Relaxed structures: Im-3m Na(110) on Cmcm Fe3Al2Si4(010)

6 cells of Na(110) on 2 of Fe3Al2Si4(010), with [1-1-1] along [100]; the film is strained by −0.1% and −2.8% in the plane and +1.5% along its normal. The learned potential PET-MAD placed the film on the substrate, for up to three pairs of terminations. DFT then relaxed up to 6 Å on each side of the interface, with the rest of the substrate held and the rest of the film rigid, and the same atoms of each slab alone.

The interface (Al16Fe24Na24Si32), relaxed in r2SCAN+rVV10:
96
Lattice="7.2413 0 0 0 9.9613 0 0 0 35.84" pbc="T T F"
Al 1.806 1.146 6.746
Al 5.427 1.146 6.746
Al 1.803 3.837 6.748
Al 5.424 3.837 6.748
Fe 3.619 2.492 7.781
Fe 7.24 2.492 7.781
Fe 1.807 6.177 7.8
Fe 5.428 6.177 7.8
Fe 1.808 8.769 7.794
Fe 5.429 8.769 7.794
Si 3.62 0.133 8.091
Si 7.24 0.133 8.091
Si 3.618 4.85 8.093
Si 7.238 4.85 8.093
Si 3.62 7.472 8.566
Si 7.24 7.472 8.566
Si 1.81 2.491 9.127
Si 5.43 2.491 9.127
Si 1.81 5.134 9.793
Si 5.43 5.134 9.793
Si 1.809 9.807 9.791
Si 5.43 9.807 9.791
Fe 3.619 1.243 10.18
Fe 7.239 1.243 10.18
Fe 3.62 3.739 10.181
Fe 7.24 3.739 10.181
Fe 1.81 7.474 10.198
Fe 5.431 7.474 10.198
Al 0 6.086 11.259
Al 3.62 6.086 11.259
Al 3.62 8.861 11.26
Al 7.24 8.861 11.26
Si 1.808 2.491 11.443
Si 5.429 2.491 11.443
Si 1.81 7.471 12.512
Si 5.431 7.471 12.512
Al 3.619 1.075 12.675
Al 7.24 1.076 12.666
Al 3.619 3.907 12.669
Al 7.24 3.906 12.678
Fe 1.81 2.485 13.785
Fe 5.428 2.484 13.785
Fe 3.619 6.237 13.787
Fe 7.24 6.182 13.812
Fe 3.619 8.74 13.798
Fe 7.24 8.686 13.78
Si 1.799 0.13 14.169
Si 5.439 0.13 14.169
Si 1.818 4.833 14.186
Si 5.421 4.832 14.186
Si 1.808 7.46 14.878
Si 5.43 7.46 14.878
Si 7.24 2.487 15.149
Si 3.619 2.502 15.152
Si 7.24 9.748 15.838
Si 7.239 5.06 15.883
Si 3.619 5.174 15.853
Si 3.619 9.852 15.851
Fe 1.744 1.227 16.211
Fe 5.495 1.227 16.21
Fe 1.869 3.731 16.23
Fe 5.369 3.731 16.231
Fe 7.239 7.428 16.178
Fe 3.619 7.506 16.175
Al 1.795 6.09 17.361
Al 5.442 6.09 17.361
Al 1.816 8.857 17.352
Al 5.42 8.857 17.351
Si 3.622 1.99 17.482
Si 0 2.789 17.512
Si 3.616 7.467 18.56
Si 7.237 7.518 18.566
Na 3.626 4.352 19.267
Na 1.698 1.178 19.514
Na 5.563 1.175 19.512
Na 0.011 4.66 19.772
Na 1.812 7.677 20.741
Na 5.405 7.658 20.743
Na 1.776 2.928 22.981
Na 5.408 2.942 22.975
Na 3.876 9.65 23.253
Na 0.253 9.652 23.251
Na 3.306 6.108 23.392
Na 6.929 6.149 23.444
Na 3.022 1.233 26.164
Na 6.643 1.233 26.164
Na 0.609 4.553 26.164
Na 4.229 4.553 26.164
Na 1.815 7.874 26.164
Na 5.436 7.874 26.164
Na 1.816 2.897 29.162
Na 5.436 2.897 29.162
Na 3.023 6.218 29.162
Na 6.643 6.218 29.162
Na 0.609 9.538 29.162
Na 4.229 9.538 29.162

The strained slab of Im-3m Na(110) alone (Na24), relaxed in r2SCAN+rVV10:
24
Lattice="7.2413 0 0 0 9.9613 0 0 0 22.4" pbc="T T F"
Na 3.052 1.178 6.707
Na 4.23 4.562 6.704
Na 1.88 7.858 6.741
Na 6.668 1.227 6.769
Na 0.637 4.561 6.752
Na 5.444 7.818 6.752
Na 1.849 2.873 9.675
Na 5.481 2.875 9.723
Na 3.039 6.215 9.704
Na 6.649 6.168 9.744
Na 0.621 9.501 9.719
Na 4.207 9.506 9.738
Na 3.036 1.207 12.698
Na 6.656 1.207 12.698
Na 0.622 4.528 12.698
Na 4.243 4.528 12.698
Na 1.829 7.848 12.698
Na 5.449 7.848 12.698
Na 1.829 2.872 15.696
Na 5.45 2.872 15.696
Na 3.036 6.192 15.696
Na 6.657 6.192 15.696
Na 0.622 9.512 15.696
Na 4.243 9.512 15.696

The interface (Al16Fe24Na24Si32), relaxed in r2SCAN+rVV10:
96
Lattice="7.2413 0 0 0 9.9613 0 0 0 35.84" pbc="T T F"
Si 0 7.465 7.039
Si 3.62 7.465 7.039
Al 1.809 1.132 7.186
Al 5.429 1.132 7.186
Al 1.805 3.851 7.186
Al 5.426 3.851 7.186
Fe 0.001 2.492 8.224
Fe 3.621 2.492 8.224
Fe 1.806 6.24 8.261
Fe 5.426 6.24 8.261
Fe 1.807 8.706 8.256
Fe 5.428 8.706 8.256
Si 3.62 0.136 8.553
Si 7.24 0.136 8.553
Si 3.619 4.848 8.554
Si 7.239 4.848 8.554
Si 0 7.475 9.357
Si 3.62 7.475 9.357
Si 1.81 2.491 9.584
Si 5.431 2.491 9.584
Si 1.809 5.119 10.273
Si 5.43 5.119 10.273
Si 1.809 9.823 10.272
Si 5.43 9.823 10.272
Fe 3.62 1.246 10.642
Fe 7.24 1.246 10.642
Fe -0.001 3.737 10.643
Fe 3.62 3.737 10.643
Fe 1.81 7.473 10.688
Fe 5.431 7.473 10.688
Al 0 6.062 11.764
Al 3.62 6.062 11.764
Al 3.62 8.885 11.765
Al 7.24 8.885 11.765
Si 1.809 2.492 11.91
Si 5.43 2.492 11.91
Si 1.809 7.474 13.005
Si 5.43 7.474 13.005
Al 3.619 1.087 13.165
Al 7.24 1.087 13.164
Al 3.619 3.889 13.163
Al 7.24 3.89 13.163
Fe 1.808 2.495 14.258
Fe 5.431 2.495 14.258
Fe 3.619 6.234 14.264
Fe 7.24 6.232 14.265
Fe 3.62 8.738 14.287
Fe 7.24 8.736 14.286
Si 1.809 4.862 14.649
Si 5.428 4.862 14.649
Si 1.809 0.146 14.691
Si 5.431 0.146 14.691
Si 1.808 7.486 15.351
Si 5.429 7.486 15.351
Si 3.619 2.429 15.616
Si 7.24 2.431 15.621
Si 3.618 5.143 16.345
Si 7.238 5.136 16.345
Si 0 9.81 16.395
Si 3.62 9.816 16.397
Fe 1.807 1.25 16.71
Fe 5.433 1.25 16.71
Fe 1.812 3.747 16.654
Fe 5.424 3.747 16.654
Fe 3.618 7.467 16.691
Fe 7.239 7.463 16.692
Al 1.804 6.082 17.786
Al 5.425 6.082 17.786
Si 3.619 2.815 17.93
Si 7.239 2.861 17.93
Al 1.812 8.838 17.853
Al 5.432 8.838 17.853
Na 0.047 0.644 19.717
Na 3.67 0.627 19.739
Na 1.827 3.827 20.012
Na 5.434 3.828 20.013
Na 3.584 7.237 20.062
Na 7.204 7.244 20.061
Na 1.92 9.051 22.783
Na 5.543 9.052 22.78
Na 3.321 2.342 22.949
Na 6.941 2.34 22.944
Na 0.979 5.649 22.96
Na 4.6 5.652 22.966
Na 0.88 0.693 25.791
Na 4.501 0.693 25.791
Na 2.087 4.013 25.791
Na 5.708 4.013 25.791
Na 3.294 7.334 25.791
Na 6.915 7.334 25.791
Na 3.294 2.357 28.79
Na 6.915 2.357 28.79
Na 0.88 5.678 28.79
Na 4.501 5.678 28.79
Na 2.087 8.998 28.79
Na 5.708 8.998 28.79

The interface (Al16Fe24Na24Si32), relaxed in r2SCAN+rVV10:
96
Lattice="7.2413 0 0 0 9.9613 0 0 0 35.84" pbc="T T F"
Si 0.001 2.487 6.751
Si 3.621 2.487 6.751
Al 1.808 1.029 7.878
Al 5.428 1.029 7.878
Al 1.807 3.948 7.881
Al 5.428 3.948 7.881
Si 0 7.466 7.909
Si 3.62 7.466 7.909
Fe 3.617 2.491 9.087
Fe 7.238 2.491 9.087
Fe 1.807 6.251 9.131
Fe 5.428 6.251 9.131
Fe 1.809 8.695 9.127
Fe 5.429 8.695 9.127
Si 3.619 0.145 9.429
Si 7.24 0.145 9.429
Si 3.617 4.836 9.431
Si 7.238 4.836 9.431
Si 0 7.475 10.223
Si 3.62 7.475 10.223
Si 1.808 2.492 10.396
Si 5.429 2.492 10.396
Si 1.81 5.109 11.133
Si 5.431 5.109 11.133
Si 1.81 9.831 11.134
Si 5.431 9.831 11.134
Fe 3.62 1.252 11.508
Fe 7.24 1.252 11.508
Fe 0 3.729 11.508
Fe 3.62 3.729 11.508
Fe 1.811 7.472 11.551
Fe 5.431 7.472 11.551
Al 0 6.074 12.611
Al 3.621 6.074 12.611
Al 0 8.868 12.611
Al 3.621 8.868 12.611
Si 1.81 2.49 12.752
Si 5.431 2.49 12.752
Si 1.811 7.471 13.857
Si 5.43 7.471 13.857
Al 0 1.115 14.033
Al 3.621 1.091 14.014
Al 0 3.866 14.033
Al 3.62 3.891 14.014
Fe 1.891 2.491 15.135
Fe 5.35 2.491 15.135
Fe 0 6.227 15.099
Fe 3.62 6.221 15.131
Fe 0 8.716 15.098
Fe 3.621 8.722 15.13
Si 1.812 0.14 15.501
Si 5.43 0.14 15.501
Si 1.811 4.842 15.502
Si 5.429 4.842 15.501
Si 1.811 7.472 16.191
Si 5.429 7.472 16.191
Si 0 2.492 16.517
Si 3.62 2.491 16.917
Si 3.619 5.112 17.182
Si 7.24 5.183 17.155
Si 0.001 9.761 17.153
Si 3.621 9.833 17.18
Fe 1.741 1.234 17.514
Fe 5.502 1.234 17.514
Fe 1.74 3.749 17.516
Fe 5.5 3.749 17.516
Fe 0 7.473 17.521
Fe 3.62 7.473 17.533
Al 1.807 6.097 18.627
Al 5.431 6.097 18.627
Al 1.81 8.85 18.626
Al 5.434 8.85 18.626
Na 3.634 1.002 20.037
Na 3.608 3.999 20.049
Na 0.013 0.986 20.071
Na 7.229 4.013 20.08
Na 3.619 7.479 20.82
Na 7.239 7.479 20.822
Na 1.64 5.69 23.321
Na 5.261 5.687 23.319
Na 1.964 9.298 23.31
Na 5.587 9.294 23.312
Na 3.606 2.511 23.459
Na 7.226 2.511 23.47
Na 1.185 0.843 26.303
Na 4.806 0.843 26.303
Na 2.392 4.163 26.303
Na 6.013 4.163 26.303
Na 3.599 7.484 26.303
Na 7.219 7.484 26.303
Na 3.599 2.507 29.301
Na 7.22 2.507 29.301
Na 1.185 5.828 29.301
Na 4.806 5.828 29.301
Na 2.392 9.148 29.301
Na 6.013 9.148 29.301
